Relaxed surfaces of Zn10Zr4Sr3 (P-6m2)

Miller indices refer to the conventional cell with roughly a = 4.4 Å, c = 23.7 Å. A slab's termination, or an adsorbate's site, needn't be the most stable one. Unless it was free, the lattice is the bulk crystal's, which may come from another functional.

A (0001) slab (3 Sr, 10 Zn and 4 Zr atoms, net moment 0.3 μB), relaxed in r2SCAN+rVV10 with the first 11 atoms held:
17
Lattice="4.3215 0 0 -2.1608 3.7426 0 0 0 35.7755" pbc="T T F"
Zn 2.161 1.248 13.594
Zn 0 2.495 13.604
Zr 0 0 14.921
Zn 2.161 1.248 16.547
Zn 0 2.495 16.551
Zr 0 0 18.132
Zn 2.161 1.248 19.705
Zn 0 2.495 19.705
Zr 0 0 21.279
Zn 2.161 1.248 22.863
Zn 0 2.495 22.859
Sr 2.161 1.248 7.664
Sr 0 0 11.329
Zr 0 0 24.484
Zn 2.161 1.248 25.819
Zn 0 2.495 25.819
Sr 0 0 28.059

A (11-20) slab (15 Sr, 50 Zn and 20 Zr atoms, net moment 9.4 μB), relaxed in r2SCAN+rVV10:
85
Lattice="7.4851 0 0 0 24.0103 0 0 0 24.0431" pbc="T T F"
Sr 0.033 7.929 7.389
Sr 0.033 16.081 7.389
Zn 2.515 5.645 7.515
Zn 5.027 5.672 7.52
Zn 5.027 18.338 7.52
Zn 2.515 18.365 7.515
Zn 2.498 0 7.628
Zn 5.019 0 7.628
Zn 2.486 2.934 7.593
Zn 5.035 2.954 7.594
Zn 2.486 21.076 7.593
Zn 5.035 21.057 7.594
Sr 4.677 12.005 7.734
Zr 0.015 1.479 7.798
Zr 0.021 4.437 7.79
Zr 0.021 19.573 7.79
Zr 0.015 22.531 7.798
Sr 3.767 8.184 9.662
Sr 3.767 15.826 9.662
Zr 3.762 1.517 9.812
Zr 3.762 4.627 9.84
Zn 1.268 5.968 9.815
Zn 6.26 5.959 9.816
Sr 0.915 12.005 9.803
Zn 1.268 18.042 9.815
Zn 6.26 18.051 9.816
Zr 3.762 19.383 9.84
Zr 3.762 22.493 9.812
Zn 1.281 0 9.908
Zn 6.24 0 9.908
Zn 1.284 3.036 9.9
Zn 6.24 3.037 9.9
Zn 1.284 20.974 9.9
Zn 6.24 20.973 9.9
Zn 2.537 0 12.022
Zn 4.984 0 12.022
Zr 0.018 1.534 12.022
Zn 2.526 3.07 12.022
Zn 4.997 3.076 12.022
Zr 0.02 4.662 12.022
Zn 2.518 6.04 12.022
Zn 5.008 6.041 12.022
Sr 0.017 8.267 12.022
Sr 4.605 12.005 12.022
Sr 0.017 15.744 12.022
Zn 2.518 17.971 12.022
Zn 5.008 17.969 12.022
Zr 0.02 19.348 12.022
Zn 2.526 20.94 12.022
Zn 4.997 20.934 12.022
Zr 0.018 22.476 12.022
Zn 1.281 0 14.136
Zn 6.24 0 14.135
Zn 1.284 3.036 14.143
Zn 6.24 3.037 14.143
Zn 1.284 20.974 14.143
Zn 6.24 20.973 14.143
Zr 3.762 1.517 14.231
Zr 3.762 4.627 14.203
Zn 1.268 5.968 14.228
Zn 6.26 5.959 14.227
Sr 0.915 12.005 14.24
Zn 1.268 18.042 14.228
Zn 6.26 18.051 14.227
Zr 3.762 19.383 14.203
Zr 3.762 22.493 14.231
Sr 3.767 8.184 14.381
Sr 3.767 15.826 14.381
Zr 0.015 1.479 16.245
Zr 0.015 22.531 16.245
Zr 0.021 4.437 16.253
Sr 4.677 12.005 16.309
Zr 0.021 19.573 16.253
Zn 2.498 0 16.415
Zn 5.019 0 16.415
Zn 2.486 2.934 16.45
Zn 5.035 2.954 16.449
Zn 2.486 21.076 16.45
Zn 5.035 21.057 16.449
Zn 2.515 5.645 16.528
Zn 5.027 5.672 16.523
Zn 5.027 18.338 16.523
Zn 2.515 18.365 16.528
Sr 0.033 7.929 16.654
Sr 0.033 16.081 16.654

A (11-22) slab (15 Sr, 50 Zn and 20 Zr atoms, net moment 6.4 μB), relaxed in r2SCAN+rVV10 with the first 31 atoms held:
85
Lattice="7.4851 0 0 0 24.3961 0 0 0 26.8719" pbc="T T F"
Zr 3.743 0.4 11.588
Zn 1.248 1.96 11.869
Zn 6.238 1.956 11.868
Sr 0 14.627 11.953
Zr 3.743 3.56 12.157
Zn 1.248 4.866 12.392
Zn 6.238 4.856 12.39
Zn 2.495 16.861 12.355
Zn 4.99 16.85 12.353
Zr 0 18.157 12.589
Sr 3.743 7.09 12.792
Zn 2.495 19.761 12.877
Zn 4.99 19.757 12.876
Zr 0 21.316 13.157
Sr 1.248 10.667 13.436
Zn 2.495 22.865 13.436
Zn 4.99 22.865 13.436
Zr 0 0.018 13.715
Zn 2.495 1.573 13.995
Zn 4.99 1.577 13.995
Sr 3.743 14.244 14.08
Zr 0 3.177 14.283
Zn 2.495 4.473 14.517
Zn 4.99 4.484 14.519
Zn 1.248 16.468 14.48
Zn 6.238 16.478 14.482
Zr 3.743 17.774 14.715
Sr 0 6.707 14.919
Zn 1.248 19.374 15.003
Zn 6.238 19.378 15.004
Zr 3.743 20.934 15.284
Sr 0.071 16.023 7.391
Zn 2.507 18.143 7.978
Zn 5.012 18.111 7.987
Zr 0.009 19.262 8.48
Zn 5.014 20.742 8.583
Zn 2.472 20.769 8.581
Zr 7.483 22.155 9.05
Sr 1.154 11.695 9.214
Zn 2.476 23.684 9.172
Zn 4.999 23.67 9.169
Zr 7.476 0.748 9.564
Zn 2.465 2.229 9.646
Sr 3.774 15.236 9.604
Zn 5.01 2.261 9.657
Zr 0.003 3.726 10.082
Zn 2.498 4.939 10.056
Zn 5.014 4.984 10.087
Zn 1.265 17.368 10.183
Zn 6.251 17.362 10.177
Sr 0.067 7.269 10.361
Zr 3.756 18.663 10.478
Zn 1.265 20.212 10.815
Zn 6.226 20.225 10.816
Zr 3.742 21.758 11.026
Sr 4.949 11.046 11.275
Zn 1.253 23.272 11.371
Zn 6.23 23.265 11.37
Zn 1.253 22.458 15.5
Zn 6.23 22.465 15.501
Sr 4.949 10.288 15.596
Zr 3.742 23.972 15.846
Zn 1.265 1.122 16.057
Zn 6.226 1.109 16.056
Zr 3.756 2.671 16.393
Sr 0.067 14.065 16.511
Zn 1.265 3.966 16.689
Zn 6.251 3.972 16.694
Zn 2.498 16.395 16.815
Zn 5.014 16.35 16.785
Zr 0.003 17.608 16.79
Zn 2.465 19.105 17.226
Zn 5.01 19.073 17.215
Sr 3.774 6.098 17.268
Zr 7.476 20.586 17.307
Sr 1.154 9.639 17.657
Zn 2.476 22.046 17.7
Zn 4.999 22.06 17.702
Zr 7.483 23.575 17.822
Zn 2.472 0.565 18.291
Zn 5.014 0.592 18.289
Zr 0.009 2.072 18.392
Zn 2.507 3.191 18.893
Zn 5.012 3.223 18.885
Sr 0.071 5.311 19.48

A (11-23) slab (15 Sr, 50 Zn and 20 Zr atoms, net moment 3.5 μB), relaxed in r2SCAN+rVV10 with the first 38 atoms held:
85
Lattice="7.4851 0 0 3.7426 24.8699 0 0 0 28.1078" pbc="T T F"
Sr 7.485 13.973 11.872
Zn 6.238 22.617 11.968
Zn 8.733 22.617 11.968
Sr 3.743 6.391 12.063
Zr 3.743 24.136 12.378
Zn 2.495 16.164 12.464
Zn 4.99 16.154 12.461
Zn 2.495 0.792 12.79
Zn 4.99 0.796 12.791
Zr 7.485 17.436 12.807
Sr 8.733 9.901 13.011
Zr 7.485 2.366 13.215
Zn 4.99 19.005 13.231
Zn 9.98 19.009 13.232
Zn 2.495 3.637 13.558
Zn 4.99 3.647 13.561
Zr 7.485 20.535 13.644
Sr 3.743 13.41 13.958
Sr 7.485 5.828 14.15
Zn 4.99 22.054 14.054
Zn 9.98 22.054 14.054
Zn 6.238 15.601 14.55
Zn 8.733 15.591 14.547
Zr 7.485 23.573 14.464
Zn 1.248 0.233 14.877
Zn 6.238 0.229 14.876
Zr 3.743 16.872 14.893
Sr 4.99 9.337 15.097
Zr 3.743 1.802 15.301
Zn 6.238 18.445 15.318
Zn 8.733 18.442 15.317
Zn 1.248 3.084 15.647
Zn 6.238 3.074 15.644
Zr 3.743 19.972 15.73
Sr 7.485 12.846 16.044
Zn 6.238 21.491 16.14
Zn 8.733 21.491 16.14
Sr 3.743 5.265 16.236
Sr 7.481 15.978 7.307
Zn 4.992 17.837 8.208
Zn 9.978 17.832 8.208
Zr 7.485 18.904 8.82
Zn 5.013 20.382 9.021
Zn 9.961 20.38 9.019
Sr 3.755 14.883 9.578
Zr 7.488 21.722 9.581
Zn 5.001 23.233 9.852
Zn 9.972 23.24 9.855
Zn 6.239 16.865 10.333
Zn 8.734 16.858 10.33
Zr 7.484 24.672 10.389
Zn 1.277 1.307 10.625
Zn 6.208 1.301 10.623
Zr 3.744 18.124 10.755
Sr 4.881 10.58 11.004
Zr 3.745 2.753 11.164
Zn 6.221 19.663 11.217
Zn 8.75 19.659 11.216
Zn 1.258 4.012 11.309
Zn 6.229 4.017 11.31
Zr 3.741 21.159 11.547
Zr 3.751 22.952 16.562
Zn 2.483 15.221 16.799
Zn 5.001 15.225 16.798
Zr 7.485 16.496 16.945
Zn 6.23 24.462 16.9
Zn 8.747 24.458 16.898
Sr 8.659 8.682 17.101
Zr 7.491 1.107 17.358
Zn 5.019 17.937 17.486
Zn 9.955 17.936 17.487
Zr 7.488 19.43 17.717
Zn 2.505 2.381 17.767
Zn 5.007 2.38 17.764
Zn 5.002 20.858 18.254
Zn 9.965 20.887 18.26
Sr 7.545 4.476 18.514
Zr 7.476 22.396 18.533
Zn 9.956 23.738 19.079
Zn 5.011 23.782 19.092
Sr 4.9 7.917 19.159
Zr 3.756 0.363 19.312
Zn 6.264 1.441 19.888
Zn 1.282 1.503 19.89
Sr 3.836 3.54 20.624

A (11-21) slab (15 Sr, 50 Zn and 20 Zr atoms, net moment 7.1 μB), relaxed in r2SCAN+rVV10 with the first 29 atoms held:
85
Lattice="7.4851 0 0 3.7426 24.1073 0 0 0 25.8346" pbc="T T F"
Zr 3.743 0.986 11.069
Zn 1.248 2.564 11.211
Zn 6.238 2.561 11.211
Zr 3.743 4.183 11.357
Zn 1.248 5.506 11.476
Zn 6.238 5.495 11.475
Sr 3.743 7.756 11.678
Sr 8.733 11.376 12.004
Sr 3.743 14.996 12.33
Zn 8.733 17.246 12.532
Zn 6.238 17.256 12.533
Zr 3.743 18.568 12.651
Zn 6.238 20.191 12.797
Zn 8.733 20.187 12.797
Zr 3.743 21.765 12.939
Zn 6.238 23.333 13.08
Zn 8.733 23.333 13.08
Zr 7.485 0.793 13.221
Zn 2.495 2.367 13.363
Zn 4.99 2.371 13.363
Zr 7.485 3.99 13.509
Zn 2.495 5.302 13.627
Zn 4.99 5.312 13.628
Sr 7.485 7.562 13.83
Sr 4.99 11.182 14.156
Sr 7.485 14.802 14.482
Zn 4.99 17.052 14.684
Zn 9.98 17.063 14.685
Zr 7.485 18.374 14.803
Sr 3.795 15.858 7.687
Sr 8.776 11.959 7.867
Zn 6.247 18.13 8.076
Zn 8.755 18.089 8.084
Zn 6.211 20.81 8.425
Zn 8.759 20.783 8.429
Zr 3.748 19.289 8.455
Zr 3.738 22.235 8.77
Zn 6.219 23.764 8.757
Zn 8.742 23.758 8.756
Zr 7.479 1.143 9.026
Zn 2.466 2.636 8.975
Zn 5.012 2.659 8.982
Zn 2.489 5.387 9.153
Zn 5.009 5.401 9.165
Sr 7.52 7.718 9.244
Zr 7.488 4.161 9.274
Sr 5.038 11.654 9.908
Sr 7.509 15.381 9.965
Zn 5 17.555 10.321
Zn 9.988 17.559 10.323
Zr 7.492 18.887 10.504
Zn 5.006 20.461 10.697
Zn 9.967 20.465 10.698
Zr 7.485 22.013 10.771
Zn 4.996 23.543 10.987
Zn 9.971 23.543 10.987
Zn 5.004 20.034 14.893
Zn 9.964 20.036 14.894
Zr 7.483 21.574 15.111
Zn 4.996 23.117 15.168
Zn 9.97 23.116 15.167
Zr 3.747 0.545 15.382
Zn 1.264 2.102 15.458
Zn 6.224 2.096 15.458
Zr 3.752 3.673 15.652
Zn 1.264 4.982 15.838
Zn 6.246 4.994 15.837
Sr 3.772 7.164 16.232
Sr 8.617 10.914 16.285
Zr 3.743 18.416 16.844
Sr 3.777 14.872 16.924
Zn 8.753 17.148 16.992
Zn 6.231 17.178 17.005
Zr 3.736 21.41 17.113
Zn 6.205 19.915 17.163
Zn 8.759 19.896 17.157
Zr 7.471 0.324 17.384
Zn 6.215 22.923 17.402
Zn 8.739 22.904 17.4
Zn 2.464 1.727 17.733
Zn 5.008 1.79 17.731
Zr 7.493 3.254 17.705
Zn 2.526 4.386 18.1
Zn 5.032 4.471 18.086
Sr 7.578 6.574 18.495

A (11-22) slab (15 Sr, 50 Zn and 20 Zr atoms, net moment 4.7 μB), relaxed in r2SCAN+rVV10 with the first 31 atoms held:
85
Lattice="7.4851 0 0 0 24.3961 0 0 0 26.0715" pbc="T T F"
Zr 0 0.018 11.188
Zn 2.495 1.573 11.468
Zn 4.99 1.577 11.469
Sr 3.743 14.244 11.553
Zr 0 3.177 11.757
Zn 2.495 4.473 11.99
Zn 4.99 4.484 11.992
Zn 1.248 16.468 11.953
Zn 6.238 16.478 11.955
Zr 3.743 17.774 12.188
Sr 0 6.707 12.392
Zn 1.248 19.374 12.476
Zn 6.238 19.378 12.477
Zr 3.743 20.934 12.757
Sr 4.99 10.284 13.036
Zn 1.248 22.482 13.036
Zn 6.238 22.482 13.036
Zr 3.743 24.031 13.315
Zn 1.248 1.194 13.595
Zn 6.238 1.191 13.595
Sr 0 13.861 13.68
Zr 3.743 2.794 13.883
Zn 1.248 4.101 14.118
Zn 6.238 4.091 14.116
Zn 2.495 16.095 14.082
Zn 4.99 16.085 14.08
Zr 0 17.391 14.315
Sr 3.743 6.324 14.519
Zn 2.495 18.995 14.604
Zn 4.99 18.991 14.603
Zr 0 20.551 14.884
Zn 1.243 17.914 7.681
Zn 6.245 17.908 7.676
Sr 7.465 6.991 8.038
Zr 3.745 18.952 8.064
Zn 1.279 20.472 8.161
Zn 6.217 20.469 8.162
Zr 3.745 21.811 8.653
Zn 1.259 23.292 8.762
Zn 6.223 23.305 8.764
Sr 5.01 10.953 8.851
Zr 3.738 0.393 9.177
Sr 0.011 14.909 9.189
Zn 1.261 1.944 9.285
Zn 6.215 1.926 9.281
Zr 3.739 3.404 9.681
Zn 1.276 4.718 9.724
Zn 6.213 4.68 9.705
Zn 2.512 16.995 9.749
Zn 4.976 16.994 9.749
Sr 3.758 6.95 10.111
Zr 7.484 18.264 10.125
Zn 2.474 19.847 10.399
Zn 5.013 19.846 10.399
Zr 0.001 21.376 10.632
Sr 1.226 10.601 10.852
Zn 2.485 22.896 10.973
Zn 5 22.895 10.972
Zn 2.485 22.069 15.099
Zn 5 22.069 15.099
Sr 1.226 9.968 15.219
Zr 0.001 23.588 15.44
Zn 2.474 0.721 15.672
Zn 5.013 0.722 15.672
Zr 7.484 2.305 15.946
Sr 3.758 13.619 15.961
Zn 2.512 3.573 16.323
Zn 4.976 3.575 16.322
Zn 1.276 15.851 16.348
Zn 6.213 15.888 16.366
Zr 3.739 17.165 16.391
Zn 1.261 18.624 16.786
Zn 6.215 18.643 16.791
Sr 0.011 5.66 16.882
Zr 3.738 20.176 16.895
Sr 5.01 9.616 17.22
Zn 1.259 21.673 17.309
Zn 6.223 21.66 17.307
Zr 3.745 23.153 17.418
Zn 1.279 0.096 17.911
Zn 6.217 0.099 17.91
Zr 3.745 1.616 18.007
Sr 7.465 13.578 18.033
Zn 1.243 2.655 18.391
Zn 6.245 2.66 18.396

A (10-11) slab (9 Sr, 30 Zn and 12 Zr atoms, net moment 1 μB), relaxed in r2SCAN+rVV10 with the first 21 atoms held:
51
Lattice="4.3215 0 0 2.1608 24.3002 0 0 0 27.1419" pbc="T T F"
Zn 2.161 16.725 11.398
Zn 2.161 1.772 11.592
Zn 2.161 19.643 11.853
Zn 2.161 4.683 12.046
Sr 4.322 14.3 12.283
Zn 2.161 22.763 12.339
Zn 4.322 1.583 12.826
Zr 4.322 17.844 12.835
Zn 4.322 4.501 13.28
Zr 4.322 21.016 13.329
Zr 4.322 24.126 13.814
Zn 2.161 16.351 13.865
Sr 4.322 10.325 14.188
Zr 2.161 2.997 14.309
Zn 2.161 19.262 14.319
Zn 2.161 22.379 14.804
Sr 2.161 6.541 14.861
Zn 4.322 16.148 15.096
Zn 4.322 1.195 15.29
Zn 4.322 19.066 15.551
Zn 4.322 4.107 15.744
Zn 4.322 17.808 7.585
Zn 4.322 20.44 8.136
Sr 2.161 15.229 8.465
Zn 4.322 23.373 8.606
Zn 2.161 2.01 9.046
Zr 2.161 18.649 9.131
Zn 2.161 4.686 9.38
Zr 2.161 21.661 9.636
Zr 4.322 0.373 10.107
Zn 4.322 17.053 10.141
Sr 2.161 10.955 10.501
Zr 4.322 3.416 10.578
Zn 4.322 19.901 10.671
Sr 4.322 6.987 10.924
Zn 4.322 22.949 11.154
Zn 4.322 22.191 15.989
Sr 2.161 13.848 16.26
Zn 2.161 0.939 16.472
Zr 2.161 17.422 16.565
Zn 2.161 3.8 17.006
Zr 2.161 20.467 17.035
Zr 2.161 23.48 17.507
Sr 2.161 9.621 17.753
Zn 4.322 16.162 17.77
Zr 4.322 2.195 18.005
Zn 4.322 18.832 18.098
Zn 4.322 21.768 18.536
Sr 4.322 5.64 18.718
Zn 2.161 0.401 19.004
Zn 2.161 3.025 19.554

A (10-10) slab (9 Sr, 30 Zn and 12 Zr atoms, net moment 0.6 μB), relaxed in r2SCAN+rVV10 with the first 17 atoms held:
51
Lattice="4.3215 0 0 0 24.0103 0 0 0 25.3802" pbc="T T F"
Zn 2.161 0 11.443
Zn 2.161 3.158 11.443
Zn 2.161 6.111 11.443
Sr 2.161 12.005 11.443
Zn 2.161 17.899 11.443
Zn 2.161 20.852 11.443
Zr 0 1.574 12.69
Zr 0 4.784 12.69
Sr 0 8.37 12.69
Sr 0 15.64 12.69
Zr 0 19.227 12.69
Zr 0 22.437 12.69
Zn 2.161 0 13.938
Zn 2.161 3.154 13.938
Zn 2.161 6.101 13.938
Zn 2.161 17.909 13.938
Zn 2.161 20.856 13.938
Zn 0 5.633 7.514
Zn 0 18.378 7.514
Zn 0 0 7.659
Zn 0 2.955 7.655
Zn 0 21.055 7.655
Sr 0 12.005 7.864
Sr 2.161 8.119 8.722
Sr 2.161 15.891 8.722
Zr 2.161 1.521 8.948
Zr 2.161 4.58 8.922
Zr 2.161 19.43 8.922
Zr 2.161 22.489 8.948
Zn 0 0 10.245
Zn 0 3.107 10.238
Zn 0 6.002 10.154
Zn 0 18.008 10.154
Zn 0 20.903 10.238
Zn 0 0 15.135
Zn 0 3.101 15.143
Zn 0 20.909 15.143
Zn 0 6.004 15.229
Sr 0 12.005 15.158
Zn 0 18.007 15.229
Zr 2.161 1.519 16.433
Zr 2.161 22.491 16.433
Zr 2.161 4.578 16.461
Zr 2.161 19.432 16.461
Sr 2.161 8.099 16.627
Sr 2.161 15.912 16.627
Zn 0 0 17.721
Zn 0 2.953 17.727
Zn 0 21.057 17.727
Zn 0 5.627 17.868
Zn 0 18.383 17.868

A (10-12) slab (9 Sr, 30 Zn and 12 Zr atoms, net moment 0.8 μB), relaxed in r2SCAN+rVV10 with the first 26 atoms held:
51
Lattice="4.3215 0 0 0 25.15 0 0 0 28.5625" pbc="T T F"
Sr 0 12.703 11.792
Zn 0 21.437 11.901
Zr 2.161 1.225 12.134
Zn 2.161 18.051 12.152
Zn 0 24.448 12.84
Zr 0 16.128 12.859
Sr 0 8.491 13.092
Zn 2.161 21.066 13.092
Sr 2.161 4.65 13.201
Zn 0 2.112 13.717
Zn 2.161 14.499 13.658
Zr 0 19.192 13.814
Zn 2.161 24.081 14.032
Zn 2.161 17.312 14.535
Zn 0 14.118 14.846
Zr 0 22.197 14.751
Zn 2.161 1.75 14.911
Sr 2.161 11.59 15.365
Zn 2.161 20.323 15.474
Zr 0 0.111 15.707
Zn 0 16.937 15.725
Zr 2.161 15.014 16.432
Zn 2.161 23.335 16.413
Sr 2.161 7.377 16.665
Zn 0 19.952 16.665
Sr 0 3.536 16.774
Zn 0 17.002 7.613
Sr 2.161 14.394 8.032
Zn 0 19.47 8.582
Zr 2.161 17.538 9.292
Zn 0 22.263 9.481
Zn 0 15.797 10.041
Zr 2.161 20.417 10.241
Zn 0 0.031 10.425
Zn 0 18.527 11.022
Zn 0 2.644 11.115
Zn 2.161 15.311 11.209
Zr 2.161 23.34 11.173
Zn 2.161 0.926 17.353
Zn 0 13.593 17.45
Zr 2.161 18.046 17.395
Zn 0 22.87 17.546
Zn 0 16.207 18.14
Zr 2.161 20.975 18.323
Zn 0 0.457 18.521
Zn 0 19.125 19.081
Zr 2.161 23.875 19.267
Zn 0 21.954 19.975
Sr 0 5.861 20.15
Sr 2.161 1.997 20.531
Zn 0 24.437 20.93

A (10-13) slab (12 Sr, 40 Zn and 16 Zr atoms, net moment 1 μB), relaxed in r2SCAN+rVV10 with the first 44 atoms held:
68
Lattice="4.3215 0 0 2.1608 26.5057 0 0 0 33.2447" pbc="T T F"
Zr 2.161 21.59 12.085
Zn 2.161 16.247 12.341
Zn 4.322 19.636 12.549
Zr 4.322 14.246 12.783
Zn 4.322 26.229 12.877
Zn 2.161 12.524 13.355
Zr 2.161 24.498 13.445
Zn 2.161 19.108 13.679
Zn 4.322 22.493 13.885
Zr 4.322 17.154 14.142
Zn 4.322 11.986 14.48
Zn 2.161 15.193 14.603
Sr 2.161 9.411 14.654
Sr 4.322 1.241 14.964
Zn 2.161 21.968 15.017
Zn 4.322 25.163 15.133
Sr 2.161 5.062 15.374
Zr 4.322 20.005 15.476
Zn 4.322 14.661 15.731
Zn 2.161 18.051 15.939
Zr 2.161 12.66 16.173
Zn 2.161 24.644 16.268
Zn 4.322 10.939 16.745
Zr 4.322 22.912 16.835
Zn 4.322 17.522 17.069
Zn 2.161 20.908 17.275
Zr 2.161 15.568 17.533
Zn 2.161 10.401 17.871
Sr 4.322 7.826 18.044
Zn 4.322 13.608 17.993
Zn 4.322 20.383 18.407
Sr 4.322 26.161 18.355
Zn 2.161 23.577 18.523
Sr 4.322 3.477 18.764
Zr 2.161 18.419 18.866
Zn 2.161 13.076 19.122
Zn 4.322 16.465 19.329
Zr 4.322 11.075 19.563
Zn 4.322 23.058 19.658
Zn 2.161 9.353 20.135
Zr 2.161 21.327 20.226
Zn 2.161 15.937 20.459
Zn 4.322 19.323 20.665
Zr 4.322 13.983 20.923
Sr 2.161 13.251 7.721
Zn 4.322 15.869 7.69
Zn 4.322 18.166 8.991
Zr 2.161 16.176 9.425
Zn 4.322 14.371 9.939
Zn 4.322 20.756 10.235
Zr 2.161 18.864 10.767
Zn 2.161 13.713 11.029
Sr 4.322 11.185 11.108
Zn 4.322 16.89 11.282
Zn 4.322 23.598 11.643
Zn 2.161 11.989 21.371
Zn 2.161 18.693 21.73
Sr 2.161 24.42 21.881
Zn 4.322 21.867 21.975
Sr 2.161 1.739 22.218
Zr 4.322 16.713 22.245
Zn 2.161 14.811 22.765
Zn 2.161 21.225 23.07
Zr 4.322 19.429 23.579
Zn 2.161 17.446 24.01
Zn 2.161 19.765 25.302
Sr 4.322 22.482 25.31
Sr 2.161 26.336 25.478

A (11-23) slab (15 Sr, 50 Zn and 20 Zr atoms, net moment 3.5 μB), relaxed in r2SCAN+rVV10 with the first 31 atoms held:
85
Lattice="7.4851 0 0 3.7426 24.8699 0 0 0 25.5159" pbc="T T F"
Sr 4.99 10.464 10.925
Zr 3.743 2.929 11.129
Zn 6.238 19.572 11.146
Zn 8.733 19.568 11.145
Zn 1.248 4.211 11.475
Zn 6.238 4.2 11.472
Zr 3.743 21.098 11.558
Sr 7.485 13.973 11.872
Zn 6.238 22.617 11.968
Zn 8.733 22.617 11.968
Sr 3.743 6.391 12.063
Zr 3.743 24.136 12.378
Zn 2.495 16.164 12.464
Zn 4.99 16.154 12.461
Zn 2.495 0.792 12.79
Zn 4.99 0.796 12.791
Zr 7.485 17.436 12.807
Sr 8.733 9.901 13.011
Zr 7.485 2.366 13.215
Zn 4.99 19.005 13.231
Zn 9.98 19.009 13.232
Zn 2.495 3.637 13.558
Zn 4.99 3.647 13.561
Zr 7.485 20.535 13.644
Sr 3.743 13.41 13.958
Sr 7.485 5.828 14.15
Zn 4.99 22.054 14.054
Zn 9.98 22.054 14.054
Zn 6.238 15.601 14.55
Zn 8.733 15.591 14.547
Zr 7.485 23.573 14.464
Sr 7.543 15.654 7.47
Sr 3.793 7.135 7.801
Zn 8.726 24.247 7.971
Zn 6.241 24.256 7.972
Zn 5.001 17.718 8.193
Zn 9.982 17.747 8.184
Zr 7.481 0.514 8.417
Zn 2.462 1.985 8.582
Zn 5.021 1.993 8.586
Zr 7.489 18.822 8.719
Sr 8.675 11.083 8.84
Zn 5.015 20.297 9.031
Zn 9.952 20.312 9.036
Zr 7.488 3.37 9.111
Zn 2.492 4.648 9.228
Zn 5.014 4.672 9.245
Zr 7.481 21.736 9.537
Sr 3.753 14.735 9.6
Sr 7.519 6.866 9.849
Zn 4.963 23.142 9.854
Zn 10.004 23.139 9.853
Zn 6.247 16.826 10.322
Zn 8.742 16.838 10.33
Zr 7.487 24.692 10.375
Zr 3.75 18.073 10.729
Zn 1.264 1.39 10.773
Zn 6.221 1.393 10.774
Zn 1.26 0.183 14.828
Zn 6.227 0.177 14.827
Zr 3.741 16.913 14.866
Sr 4.996 9.334 15.08
Zr 3.742 1.708 15.237
Zn 6.218 18.45 15.234
Zn 8.751 18.453 15.235
Zn 6.256 2.945 15.713
Zn 1.235 2.958 15.716
Zr 3.744 19.984 15.748
Zn 6.208 21.502 16.179
Zn 8.764 21.5 16.181
Sr 3.776 4.976 16.437
Sr 7.522 13.075 16.395
Zr 3.747 22.98 16.417
Zn 2.496 15.315 16.831
Zn 5.006 15.293 16.812
Zr 7.487 16.599 16.939
Sr 8.748 8.71 17.026
Zn 6.216 24.271 17.009
Zn 8.761 24.26 17.008
Zr 7.488 0.877 17.242
Zn 4.997 17.914 17.43
Zn 9.966 17.935 17.437
Zr 7.479 19.433 17.541
Zn 2.498 1.907 17.718
Zn 4.986 1.887 17.719
